Relaxed structures: I41/amd TbAsO4(100) on R-3m Sb2Te3(0001)

2 cells of TbAsO4(100) on 6 of Sb2Te3(0001), with [010] along [10-10]; the film is strained by +5.0% and +1.7% in the plane and −1.3% along its normal. The learned potential PET-MAD placed the film on the substrate, for up to three pairs of terminations. DFT then relaxed up to 6 Å on each side of the interface, with the rest of the substrate held and the rest of the film rigid, and the same atoms of each slab alone.

The interface (24 As, 96 O, 36 Sb, 24 Tb and 54 Te atoms), relaxed in r2SCAN+rVV10:
234
Lattice="0 7.4168 0 -12.8462 0 0 0 0 64" pbc="T T F"
Te -12.841 0 6.825
Te -8.559 0 6.825
Te -4.277 0 6.825
Te -10.7 3.709 6.825
Te -6.418 3.709 6.825
Te -2.136 3.709 6.825
Sb -10.701 1.239 8.517
Sb -6.419 1.239 8.517
Sb -2.137 1.239 8.517
Sb -12.842 4.948 8.517
Sb -8.56 4.948 8.517
Sb -4.278 4.948 8.517
Te -12.844 2.474 10.489
Te -8.562 2.474 10.489
Te -4.28 2.474 10.489
Te -10.703 6.183 10.489
Te -6.421 6.183 10.489
Te -2.139 6.183 10.489
Sb -8.564 0 12.456
Sb -4.282 0 12.456
Sb 0 0 12.456
Sb -10.705 3.708 12.456
Sb -6.423 3.708 12.456
Sb -2.141 3.708 12.456
Te -10.705 1.236 14.158
Te -6.423 1.236 14.158
Te -2.141 1.236 14.158
Te -8.564 4.944 14.158
Te -4.282 4.944 14.158
Te 0 4.944 14.158
Te -8.564 2.472 17.186
Te -4.282 2.472 17.186
Te 0 2.472 17.186
Te -10.705 6.181 17.186
Te -6.423 6.181 17.186
Te -2.141 6.181 17.186
Sb -8.564 0 18.887
Sb -4.282 0 18.887
Sb 0 0 18.887
Sb -10.705 3.708 18.887
Sb -6.423 3.708 18.887
Sb -2.141 3.708 18.887
Te -10.705 1.236 20.861
Te -6.423 1.236 20.861
Te -2.141 1.236 20.861
Te -8.564 4.944 20.861
Te -4.282 4.944 20.861
Te 0 4.944 20.861
Sb -8.564 2.472 22.835
Sb -4.282 2.472 22.835
Sb 0 2.472 22.835
Sb -10.705 6.181 22.835
Sb -6.423 6.181 22.835
Sb -2.141 6.181 22.835
Te -8.564 0 24.536
Te -4.282 0 24.536
Te 0 0 24.536
Te -10.705 3.708 24.536
Te -6.423 3.708 24.536
Te -2.141 3.708 24.536
Te -10.705 1.236 27.565
Te -6.423 1.236 27.565
Te -2.141 1.236 27.565
Te -8.564 4.944 27.565
Te -4.282 4.944 27.565
Te 0 4.944 27.565
Sb -8.564 2.472 29.266
Sb -4.282 2.472 29.266
Sb 0 2.472 29.266
Sb -10.705 6.181 29.266
Sb -6.423 6.181 29.266
Sb -2.141 6.181 29.266
Te -10.705 3.706 31.216
Te -4.284 7.414 31.218
Te -6.403 3.706 31.257
Te -2.158 3.7 31.287
Te -12.829 7.408 31.284
Te -8.583 7.415 31.258
Sb -6.415 1.245 33.227
Sb -2.151 1.246 33.224
Sb -12.837 4.953 33.227
Sb -8.573 4.955 33.226
Sb -10.712 1.2 33.265
Sb -4.276 4.907 33.265
Te -4.288 2.466 34.885
Te -10.696 6.177 34.886
Te -0.051 2.432 34.951
Te -8.512 2.468 34.953
Te -2.092 6.138 34.955
Te -6.479 6.176 34.95
O -4.649 0.538 37.3
O -11.071 0.717 37.307
O -10.396 4.244 37.3
O -3.974 4.428 37.306
O -2.35 1.923 38.426
O -6.273 3.044 38.432
O -12.695 5.63 38.426
O -8.771 6.752 38.431
As -9.888 0.638 38.489
As -3.466 0.619 38.484
O -8.74 1.91 38.545
O -12.728 3.056 38.539
As -11.579 4.327 38.484
As -5.156 4.348 38.489
O -6.306 5.619 38.544
O -2.317 6.764 38.539
Tb -6.63 0.6 38.567
Tb -0.205 0.657 38.565
Tb -8.415 4.308 38.567
Tb -1.994 4.367 38.565
O -10.982 0.6 39.825
O -4.559 0.657 39.82
O -4.062 4.311 39.825
O -10.485 4.366 39.82
O -7.185 0.612 40.757
O -0.763 0.649 40.756
O -7.859 4.32 40.757
O -1.435 4.358 40.756
Tb -11.538 0.63 42.012
As -8.349 0.626 42.01
Tb -5.114 0.633 42.011
As -1.926 0.638 42.009
O -9.428 1.936 42.001
O -3.003 1.948 42.008
O -12.04 3.034 42.001
O -5.618 3.022 42.01
Tb -9.93 4.34 42.01
As -6.695 4.333 42.01
Tb -3.506 4.338 42.011
As -0.272 4.344 42.01
O -5.619 5.645 42.004
O -12.043 5.656 42.012
O -9.424 6.731 42.012
O -3.003 6.743 42.003
O -7.234 0.636 43.292
O -0.811 0.636 43.292
O -7.811 4.334 43.292
O -1.388 4.334 43.292
O -11.023 0.631 44.216
O -4.6 0.631 44.216
O -10.443 4.34 44.216
O -4.019 4.34 44.216
As -9.9 0.632 45.497
Tb -6.705 0.631 45.496
As -3.477 0.632 45.497
Tb -0.282 0.631 45.496
O -8.842 1.96 45.5
O -2.418 1.96 45.5
O -12.628 3.012 45.497
O -6.205 3.012 45.497
As -11.567 4.339 45.496
Tb -8.34 4.339 45.497
As -5.144 4.339 45.496
Tb -1.917 4.339 45.497
O -12.63 5.664 45.494
O -6.207 5.664 45.494
O -8.837 6.724 45.496
O -2.413 6.724 45.496
O -11.023 0.626 46.778
O -4.6 0.626 46.778
O -10.446 4.345 46.778
O -4.022 4.345 46.778
O -7.231 0.631 47.703
O -0.808 0.631 47.703
O -7.812 4.339 47.702
O -1.389 4.339 47.702
Tb -11.551 0.631 48.984
As -8.356 0.63 48.982
Tb -5.128 0.631 48.984
As -1.933 0.63 48.982
O -9.418 1.956 48.98
O -2.995 1.956 48.98
O -12.048 3.015 48.983
O -5.625 3.015 48.983
Tb -9.917 4.339 48.983
As -6.689 4.34 48.984
Tb -3.494 4.339 48.983
As -0.266 4.34 48.984
O -12.053 5.668 48.986
O -5.63 5.668 48.986
O -9.416 6.72 48.984
O -2.993 6.72 48.984
O -7.234 0.636 50.265
O -0.811 0.636 50.265
O -7.811 4.334 50.265
O -1.388 4.334 50.265
O -11.023 0.631 51.189
O -4.6 0.631 51.189
O -10.443 4.34 51.189
O -4.019 4.34 51.189
As -9.904 0.631 52.467
Tb -6.726 0.635 52.468
As -3.481 0.631 52.467
Tb -0.303 0.635 52.468
O -8.83 1.943 52.47
O -2.407 1.943 52.47
O -12.638 3.026 52.469
O -6.215 3.026 52.469
As -11.563 4.339 52.465
Tb -8.317 4.342 52.469
As -5.14 4.339 52.465
Tb -1.894 4.342 52.469
O -12.641 5.648 52.465
O -6.218 5.648 52.465
O -8.827 6.737 52.467
O -2.404 6.737 52.467
O -11.07 0.628 53.717
O -4.647 0.628 53.717
O -10.4 4.343 53.718
O -3.977 4.343 53.718
O -7.286 0.629 54.652
O -0.863 0.629 54.652
O -7.757 4.34 54.653
O -1.334 4.34 54.653
Tb -11.654 0.628 55.876
Tb -5.231 0.628 55.876
Tb -9.814 4.34 55.873
Tb -3.391 4.34 55.873
As -8.366 0.629 56.015
As -1.942 0.629 56.015
O -9.508 1.913 56.018
O -3.085 1.913 56.018
O -11.96 3.054 56.021
O -5.537 3.054 56.021
As -6.679 4.338 56.017
As -0.256 4.338 56.017
O -11.962 5.624 56.022
O -5.539 5.624 56.022
O -9.507 6.76 56.019
O -3.083 6.76 56.019
O -7.16 0.63 57.173
O -0.737 0.63 57.173
O -7.887 4.338 57.173
O -1.464 4.338 57.173

The strained slab of I41/amd TbAsO4(100) alone (24 As, 96 O and 24 Tb atoms), relaxed in r2SCAN+rVV10:
144
Lattice="0 7.4168 0 -12.8462 0 0 0 0 33.6" pbc="T T F"
O -11.093 0.635 6.854
O -4.67 0.634 6.854
O -10.376 4.343 6.854
O -3.952 4.343 6.854
As -9.893 0.635 8.016
As -3.47 0.634 8.016
O -8.75 1.92 8.011
O -2.327 1.92 8.011
O -12.718 3.058 8.012
O -6.295 3.058 8.011
As -11.575 4.343 8.016
As -5.152 4.343 8.016
O -12.718 5.628 8.011
O -6.295 5.628 8.011
O -8.75 6.766 8.011
O -2.327 6.766 8.011
Tb -6.616 0.635 8.145
Tb -0.193 0.634 8.146
Tb -8.429 4.343 8.146
Tb -2.006 4.343 8.146
O -10.963 0.633 9.379
O -4.539 0.634 9.379
O -10.505 4.344 9.379
O -4.082 4.344 9.379
O -7.185 0.635 10.321
O -0.762 0.635 10.321
O -7.86 4.343 10.321
O -1.437 4.343 10.321
Tb -11.532 0.636 11.571
As -8.35 0.636 11.573
Tb -5.109 0.636 11.571
As -1.927 0.636 11.573
O -9.426 1.947 11.567
O -3.003 1.947 11.567
O -12.041 3.032 11.567
O -5.618 3.031 11.567
Tb -9.935 4.344 11.571
As -6.695 4.343 11.573
Tb -3.512 4.343 11.571
As -0.272 4.343 11.573
O -12.044 5.655 11.569
O -5.62 5.655 11.569
O -9.424 6.74 11.569
O -3.001 6.74 11.569
O -7.234 0.64 12.852
O -0.811 0.64 12.852
O -7.811 4.338 12.852
O -1.388 4.338 12.852
O -11.023 0.635 13.776
O -4.6 0.635 13.776
O -10.442 4.344 13.776
O -4.019 4.344 13.776
As -9.9 0.636 15.057
Tb -6.705 0.635 15.057
As -3.477 0.636 15.057
Tb -0.282 0.635 15.057
O -8.841 1.964 15.06
O -2.418 1.964 15.06
O -12.627 3.016 15.057
O -6.204 3.016 15.057
As -11.567 4.343 15.056
Tb -8.34 4.343 15.057
As -5.144 4.343 15.056
Tb -1.917 4.343 15.057
O -12.63 5.668 15.054
O -6.207 5.668 15.054
O -8.836 6.728 15.057
O -2.413 6.728 15.057
O -11.023 0.63 16.338
O -4.6 0.63 16.338
O -10.445 4.349 16.338
O -4.022 4.349 16.338
O -7.231 0.635 17.263
O -0.808 0.635 17.263
O -7.812 4.343 17.262
O -1.389 4.343 17.262
Tb -11.551 0.635 18.544
As -8.355 0.634 18.543
Tb -5.128 0.635 18.544
As -1.932 0.634 18.543
O -9.418 1.96 18.541
O -2.995 1.96 18.541
O -12.048 3.019 18.543
O -5.625 3.019 18.543
Tb -9.916 4.343 18.543
As -6.689 4.344 18.544
Tb -3.493 4.343 18.543
As -0.265 4.344 18.544
O -12.053 5.673 18.546
O -5.63 5.673 18.546
O -9.416 6.724 18.544
O -2.993 6.724 18.544
O -7.234 0.64 19.825
O -0.811 0.64 19.825
O -7.811 4.338 19.825
O -1.388 4.338 19.825
O -11.023 0.635 20.749
O -4.6 0.635 20.749
O -10.442 4.344 20.749
O -4.019 4.344 20.749
As -9.904 0.635 22.027
Tb -6.726 0.639 22.028
As -3.481 0.635 22.027
Tb -0.302 0.639 22.028
O -8.83 1.947 22.03
O -2.407 1.947 22.03
O -12.638 3.03 22.029
O -6.215 3.03 22.029
As -11.563 4.343 22.025
Tb -8.317 4.346 22.029
As -5.14 4.343 22.025
Tb -1.894 4.346 22.029
O -12.641 5.652 22.026
O -6.217 5.652 22.026
O -8.827 6.741 22.027
O -2.404 6.741 22.027
O -11.07 0.632 23.277
O -4.646 0.632 23.277
O -10.4 4.347 23.278
O -3.977 4.347 23.278
O -7.286 0.633 24.212
O -0.863 0.633 24.212
O -7.756 4.344 24.213
O -1.333 4.344 24.213
Tb -11.654 0.632 25.436
Tb -5.231 0.632 25.436
Tb -9.814 4.344 25.433
Tb -3.391 4.344 25.433
As -8.365 0.633 25.575
As -1.942 0.633 25.575
O -9.508 1.917 25.578
O -3.084 1.917 25.578
O -11.96 3.058 25.581
O -5.537 3.058 25.581
As -6.679 4.342 25.577
As -0.256 4.342 25.577
O -11.962 5.628 25.582
O -5.539 5.628 25.582
O -9.506 6.764 25.579
O -3.083 6.764 25.579
O -7.16 0.634 26.733
O -0.737 0.634 26.733
O -7.886 4.343 26.733
O -1.463 4.343 26.733
